Relaxed structures from a DFT study of B on Si's site next to a vacancy of Si in SiGe (F-43m); an ordered alloy

They can include metastable forms, forms that only their symmetry keeps from distorting, and reference structures, such as a clean host or a free molecule. Many lattices were held, and may come from another functional. Learned potentials proposed many of the starting structures, and made any amorphous part.

A supercell with the defect (1 B, 108 Ge and 106 Si atoms, charge -1, net moment 2 μB), relaxed in HSE06:
215
Lattice="-0.0001 0 -16.6403 16.6402 0 0.0001 0 -16.6402 0" pbc="T T T"
Si 1.377 -15.294 -15.306
Si 6.931 -15.254 -15.258
Si 12.486 -15.258 -15.26
Si 4.158 -12.48 -15.257
Si 9.706 -12.48 -15.257
Si 15.258 -12.486 -15.26
Si 1.391 -9.704 -15.259
Si 6.929 -9.699 -15.261
Si 12.48 -9.706 -15.257
Si 4.184 -6.889 -15.317
Si 9.699 -6.929 -15.261
Si 15.254 -6.931 -15.258
Si 6.889 -4.184 -15.317
Si 12.48 -4.158 -15.257
Si 1.393 -4.147 -15.318
Si 4.147 -1.393 -15.318
Si 9.704 -1.391 -15.259
Si 15.294 -1.377 -15.306
Ge 0.005 -13.892 -13.893
Ge 5.548 -13.864 -13.87
Ge 11.095 -13.87 -13.872
Ge 2.774 -11.092 -13.87
Ge 8.316 -11.09 -13.871
Ge 13.87 -11.095 -13.872
Ge 0.002 -8.318 -13.875
Ge 5.536 -8.297 -13.894
Ge 11.089 -8.316 -13.871
Ge 2.789 -5.529 -13.91
Ge 8.297 -5.536 -13.894
Ge 13.864 -5.548 -13.87
Ge -0.002 -2.764 -13.889
Ge 5.528 -2.789 -13.91
Ge 11.092 -2.774 -13.87
Ge 2.764 0.001 -13.889
Ge 8.317 -0.003 -13.875
Ge 13.891 -0.005 -13.893
Si 4.165 -15.259 -12.488
Si 9.706 -15.257 -12.483
Si 15.258 -15.258 -12.489
Si 1.387 -12.494 -12.495
Si 6.932 -12.478 -12.48
Si 12.481 -12.481 -12.483
Si 4.16 -9.695 -12.493
Si 9.704 -9.704 -12.482
Si 15.257 -9.706 -12.483
Si 1.393 -6.915 -12.507
Si 6.928 -6.928 -12.495
Si 12.478 -6.932 -12.48
Si 4.156 -4.156 -12.494
Si 9.695 -4.16 -12.493
Si 15.259 -4.165 -12.488
Si 1.392 -1.392 -12.493
Si 6.915 -1.393 -12.507
Si 12.494 -1.388 -12.495
Ge 2.772 -13.873 -11.097
Ge 8.318 -13.869 -11.093
Ge 13.87 -13.87 -11.097
Ge 0.004 -11.098 -11.099
Ge 5.544 -11.086 -11.096
Ge 11.093 -11.093 -11.096
Ge 2.774 -8.306 -11.108
Ge 8.314 -8.314 -11.098
Ge 13.869 -8.318 -11.093
Ge 0.01 -5.545 -11.099
Ge 5.543 -5.543 -11.101
Ge 11.086 -5.544 -11.096
Ge 2.775 -2.775 -11.095
Ge 8.305 -2.774 -11.108
Ge 13.872 -2.772 -11.096
Ge 0.003 -0.003 -11.097
Ge 5.545 -0.01 -11.099
Ge 11.098 -0.004 -11.099
Si 1.391 -15.26 -9.703
Si 6.93 -15.26 -9.706
Si 12.482 -15.257 -9.707
Si 4.16 -12.481 -9.703
Si 9.706 -12.481 -9.707
Si 15.257 -12.482 -9.707
Si 1.39 -9.701 -9.706
Si 6.93 -9.702 -9.706
Si 12.481 -9.706 -9.707
Si 4.157 -6.928 -9.706
Si 9.702 -6.93 -9.706
Si 15.26 -6.93 -9.706
Si 1.389 -4.159 -9.703
Si 6.927 -4.157 -9.706
Si 12.481 -4.16 -9.703
Si 4.159 -1.389 -9.703
Si 9.701 -1.39 -9.706
Si 15.26 -1.391 -9.703
Ge 0.002 -13.87 -8.317
Ge 5.541 -13.882 -8.31
Ge 11.092 -13.869 -8.319
Ge 2.772 -11.092 -8.305
Ge 8.318 -11.093 -8.32
Ge 13.869 -11.092 -8.319
Ge 0.008 -8.306 -8.306
Ge 5.544 -8.313 -8.315
Ge 11.093 -8.318 -8.32
Ge 2.777 -5.54 -8.307
Ge 8.313 -5.544 -8.314
Ge 13.882 -5.541 -8.31
Ge 0.009 -2.773 -8.305
Ge 5.54 -2.777 -8.307
Ge 11.092 -2.772 -8.305
Ge 2.772 -0.009 -8.305
Ge 8.306 -0.008 -8.306
Ge 13.87 -0.002 -8.317
Si 4.159 -15.27 -6.912
Si 9.704 -15.258 -6.93
Si 15.259 -15.259 -6.928
Si 1.391 -12.494 -6.918
Si 6.931 -12.484 -6.933
Si 12.481 -12.481 -6.932
Si 4.158 -9.693 -6.918
Si 9.706 -9.706 -6.933
Si 15.258 -9.704 -6.93
Si 1.39 -6.911 -6.904
Si 6.926 -6.926 -6.92
Si 12.484 -6.931 -6.933
Si 4.157 -4.157 -6.912
Si 9.693 -4.158 -6.918
Si 15.27 -4.159 -6.912
Si 1.393 -1.393 -6.91
Si 6.911 -1.39 -6.904
Si 12.494 -1.391 -6.917
Ge 2.769 -13.894 -5.521
Ge 8.311 -13.876 -5.54
Ge 13.869 -13.869 -5.545
Ge 0.005 -11.093 -5.542
Ge 5.544 -11.095 -5.544
Ge 11.093 -11.093 -5.544
Ge 2.78 -8.292 -5.517
Ge 8.319 -8.319 -5.544
Ge 13.876 -8.311 -5.54
Ge 0.032 -5.508 -5.488
Ge 5.542 -5.543 -5.518
Ge 11.095 -5.544 -5.545
Ge 2.777 -2.777 -5.51
Ge 8.293 -2.779 -5.517
Ge 13.895 -2.769 -5.521
Ge 0.002 -0.002 -5.529
Ge 5.508 -0.032 -5.488
Ge 11.093 -0.005 -5.542
Si 6.921 -15.266 -4.153
Si 12.483 -15.258 -4.158
Si 4.157 -12.486 -4.158
Si 9.703 -12.483 -4.158
Si 15.258 -12.483 -4.157
Si 1.39 -9.699 -4.154
Si 6.928 -9.704 -4.159
Si 12.483 -9.704 -4.158
Si 9.704 -6.928 -4.159
Si 15.266 -6.921 -4.153
Si 12.486 -4.157 -4.158
Si 9.699 -1.39 -4.154
Si 1.402 -15.302 -4.117
Si 4.14 -6.879 -4.101
Si 1.426 -4.125 -4.058
Si 6.88 -4.141 -4.102
Si 4.125 -1.426 -4.059
Si 15.302 -1.402 -4.117
Ge 0.007 -13.883 -2.781
Ge 5.518 -13.895 -2.768
Ge 11.093 -13.874 -2.773
Ge 2.775 -11.094 -2.771
Ge 8.308 -11.099 -2.772
Ge 13.874 -11.093 -2.773
Ge 0.019 -8.299 -2.767
Ge 5.545 -8.303 -2.776
Ge 11.099 -8.308 -2.772
Ge 8.303 -5.546 -2.776
Ge 13.895 -5.519 -2.768
Ge 11.094 -2.775 -2.771
Ge 8.299 -0.019 -2.767
Ge 13.883 -0.007 -2.781
Ge 2.897 -5.407 -2.623
Ge 5.409 -2.897 -2.624
Ge 0.139 -2.634 -2.643
Ge 2.634 -0.139 -2.643
Si 4.107 -15.301 -1.404
Si 9.699 -15.264 -1.387
Si 15.3 -15.3 -1.39
Si 1.388 -12.488 -1.389
Si 6.915 -12.495 -1.389
Si 12.498 -12.498 -1.387
Si 4.159 -9.696 -1.389
Si 9.706 -9.706 -1.389
Si 15.264 -9.699 -1.387
Si 1.427 -6.893 -1.403
Si 6.904 -6.904 -1.381
Si 12.494 -6.915 -1.389
Si 9.696 -4.159 -1.389
Si 15.301 -4.107 -1.404
B 1.371 -1.371 -1.438
Si 6.894 -1.427 -1.403
Si 12.488 -1.388 -1.389
Ge 5.432 -5.432 -0.154
Ge 0.135 -0.135 -0.127
Ge 5.553 -16.629 -0.025
Ge 2.779 -13.877 -0.003
Ge 8.318 -13.868 -0.003
Ge 13.898 -13.898 -0.006
Ge 0.004 -11.094 -0.003
Ge 5.542 -11.091 -0.004
Ge 11.102 -11.102 -0.005
Ge 2.77 -8.303 -0.004
Ge 8.307 -8.307 -0.009
Ge 13.868 -8.318 -0.003
Ge 16.629 -5.553 -0.025
Ge 11.091 -5.542 -0.004
Ge 8.303 -2.77 -0.003
Ge 13.877 -2.779 -0.003
Ge 2.461 -2.461 -0.04
Ge 11.095 -0.004 -0.004

A supercell with the defect (1 B, 108 Ge and 106 Si atoms, charge -1), relaxed in HSE06:
215
Lattice="-0.0001 0 -16.6403 16.6402 0 0.0001 0 -16.6402 0" pbc="T T T"
Ge 2.821 -8.263 -16.628
Ge 8.261 -2.821 -16.629
Si 1.376 -15.291 -15.305
Si 6.923 -15.274 -15.27
Si 12.476 -15.263 -15.267
Si 4.159 -12.476 -15.266
Si 9.706 -12.491 -15.261
Si 15.262 -12.477 -15.267
Si 1.407 -9.677 -15.275
Si 12.491 -9.706 -15.261
Si 4.262 -6.881 -15.292
Si 15.274 -6.923 -15.27
Si 6.878 -4.263 -15.295
Si 12.476 -4.159 -15.266
Si 1.402 -4.138 -15.293
Si 4.138 -1.402 -15.293
Si 9.676 -1.408 -15.275
Si 15.292 -1.376 -15.305
Si 6.937 -9.701 -15.248
Si 9.7 -6.937 -15.248
Ge 2.754 -16.636 -13.876
Ge 0.005 -13.885 -13.898
Ge 5.543 -13.874 -13.887
Ge 11.094 -13.876 -13.872
Ge 2.781 -11.076 -13.883
Ge 8.321 -11.1 -13.872
Ge 13.876 -11.094 -13.872
Ge 0.014 -8.308 -13.88
Ge 5.546 -8.313 -13.863
Ge 11.1 -8.321 -13.872
Ge 2.813 -5.541 -13.913
Ge 8.309 -5.545 -13.865
Ge 13.874 -5.543 -13.887
Ge 5.54 -2.813 -13.913
Ge 11.075 -2.781 -13.883
Ge 16.637 -2.754 -13.876
Ge 8.308 -0.014 -13.88
Ge 13.884 -0.005 -13.898
Si 4.162 -15.255 -12.488
Si 9.7 -15.266 -12.488
Si 15.252 -15.252 -12.496
Si 1.39 -12.479 -12.509
Si 6.933 -12.493 -12.488
Si 12.482 -12.482 -12.484
Si 4.169 -9.709 -12.48
Si 9.711 -9.711 -12.483
Si 15.266 -9.7 -12.488
Si 1.402 -6.911 -12.509
Si 6.944 -6.944 -12.475
Si 12.493 -6.933 -12.488
Si 4.157 -4.157 -12.488
Si 9.707 -4.17 -12.481
Si 15.255 -4.162 -12.488
Si 1.385 -1.385 -12.48
Si 6.91 -1.402 -12.509
Si 12.479 -1.39 -12.509
Ge 16.63 -16.63 -11.098
Ge 2.77 -13.855 -11.109
Ge 8.318 -13.878 -11.094
Ge 13.868 -13.868 -11.096
Ge 0.008 -11.093 -11.103
Ge 5.546 -11.11 -11.094
Ge 11.095 -11.095 -11.092
Ge 2.777 -8.311 -11.111
Ge 8.328 -8.328 -11.085
Ge 13.878 -8.318 -11.094
Ge 0.01 -5.545 -11.106
Ge 5.548 -5.549 -11.103
Ge 11.11 -5.546 -11.094
Ge 2.773 -2.773 -11.096
Ge 8.311 -2.777 -11.111
Ge 13.855 -2.77 -11.109
Ge 5.545 -0.011 -11.106
Ge 11.093 -0.009 -11.104
Si 6.926 -15.262 -9.704
Si 12.476 -15.257 -9.709
Si 1.382 -15.237 -9.717
Si 4.158 -12.482 -9.694
Si 9.705 -12.485 -9.706
Si 15.257 -12.476 -9.709
Si 1.393 -9.697 -9.705
Si 6.937 -9.722 -9.708
Si 12.485 -9.705 -9.706
Si 4.159 -6.931 -9.711
Si 9.722 -6.937 -9.708
Si 15.261 -6.926 -9.703
Si 1.383 -4.155 -9.709
Si 6.931 -4.159 -9.711
Si 12.482 -4.159 -9.694
Si 4.155 -1.383 -9.709
Si 9.698 -1.393 -9.705
Si 15.237 -1.382 -9.717
Ge 2.764 -16.626 -8.333
Ge -0.001 -13.855 -8.313
Ge 5.541 -13.877 -8.304
Ge 11.089 -13.871 -8.316
Ge 2.773 -11.085 -8.298
Ge 8.319 -11.105 -8.307
Ge 13.871 -11.089 -8.316
Ge 0.009 -8.304 -8.306
Ge 5.548 -8.328 -8.333
Ge 11.105 -8.319 -8.307
Ge 2.775 -5.538 -8.322
Ge 8.329 -5.548 -8.333
Ge 13.877 -5.541 -8.303
Ge 5.539 -2.775 -8.322
Ge 11.085 -2.773 -8.298
Ge 16.626 -2.764 -8.332
Ge 8.304 -0.009 -8.306
Ge 13.855 0.001 -8.313
Si 6.945 -6.945 -6.954
Si 1.365 -1.365 -6.956
Si 4.147 -15.263 -6.919
Si 9.697 -15.26 -6.925
Si 15.248 -15.248 -6.931
Si 1.39 -12.482 -6.91
Si 6.927 -12.486 -6.916
Si 12.478 -12.478 -6.93
Si 4.165 -9.687 -6.912
Si 9.71 -9.71 -6.926
Si 15.259 -9.697 -6.925
Si 1.393 -6.905 -6.909
Si 12.486 -6.927 -6.916
Si 4.152 -4.152 -6.93
Si 9.687 -4.165 -6.912
Si 15.263 -4.147 -6.918
Si 6.905 -1.393 -6.909
Si 12.482 -1.39 -6.909
Ge 5.56 -5.56 -5.577
Ge 2.745 -2.745 -5.577
Ge 16.627 -16.627 -5.539
Ge 2.766 -13.887 -5.517
Ge 8.31 -13.882 -5.528
Ge 13.861 -13.861 -5.541
Ge 0.007 -11.075 -5.531
Ge 5.546 -11.087 -5.526
Ge 11.095 -11.095 -5.532
Ge 2.783 -8.278 -5.515
Ge 8.321 -8.321 -5.542
Ge 13.882 -8.31 -5.527
Ge 0.021 -5.506 -5.509
Ge 11.086 -5.546 -5.526
Ge 8.278 -2.783 -5.515
Ge 13.888 -2.766 -5.517
Ge 5.507 -0.019 -5.51
Ge 11.075 -0.007 -5.531
Si 12.472 -15.256 -4.155
Si 4.154 -12.482 -4.151
Si 15.256 -12.471 -4.155
Si 12.482 -4.154 -4.151
Si 1.39 -15.291 -4.12
Si 6.91 -15.277 -4.145
Si 9.696 -12.483 -4.149
Si 1.404 -9.682 -4.143
Si 6.928 -9.691 -4.144
Si 12.483 -9.696 -4.148
Si 4.185 -6.871 -4.122
Si 9.691 -6.928 -4.143
Si 15.278 -6.909 -4.145
Si 6.87 -4.183 -4.121
Si 1.4 -4.076 -4.116
Si 4.077 -1.398 -4.117
Si 9.682 -1.404 -4.144
Si 15.291 -1.39 -4.12
Ge -0.001 -13.869 -2.779
Ge 5.514 -13.895 -2.765
Ge 11.07 -13.89 -2.769
Ge 2.783 -11.082 -2.759
Ge 8.307 -11.095 -2.761
Ge 13.89 -11.069 -2.769
Ge 11.094 -8.306 -2.761
Ge 0.085 -8.232 -2.755
Ge 13.895 -5.513 -2.765
Ge 2.989 -5.258 -2.751
Ge 11.082 -2.783 -2.759
Ge 8.231 -0.085 -2.755
Ge 13.869 0.001 -2.778
Ge 5.569 -8.282 -2.746
Ge 8.28 -5.568 -2.747
Ge 5.255 -2.988 -2.75
Ge 0.13 -2.621 -2.647
Ge 2.621 -0.13 -2.648
Si 4.1 -15.304 -1.406
Si 9.66 -15.301 -1.389
Si 15.294 -15.294 -1.392
Si 1.39 -12.481 -1.389
Si 6.911 -12.493 -1.387
Si 12.499 -12.499 -1.39
Si 4.167 -9.681 -1.386
Si 9.707 -9.707 -1.375
Si 15.301 -9.66 -1.388
Si 12.493 -6.911 -1.387
Si 1.544 -6.781 -1.391
Si 9.681 -4.167 -1.386
Si 15.304 -4.1 -1.406
Si 6.78 -1.543 -1.392
B 1.37 -1.37 -1.439
Si 12.481 -1.39 -1.389
Si 6.87 -6.87 -1.297
Ge 5.33 -5.336 -0.177
Ge 0.13 -0.129 -0.126
Ge 2.777 -13.874 -0.004
Ge 8.306 -13.881 -0.007
Ge 13.895 -13.895 -0.005
Ge 0.019 -11.076 -0.006
Ge 5.547 -11.079 -0.002
Ge 11.109 -11.108 -0.003
Ge 8.306 -8.306 -0.003
Ge 13.881 -8.305 -0.007
Ge 0.015 -5.525 -0.025
Ge 11.078 -5.547 -0.002
Ge 13.875 -2.777 -0.004
Ge 2.441 -2.441 -0.018
Ge 5.525 -0.015 -0.025
Ge 11.075 -0.019 -0.006
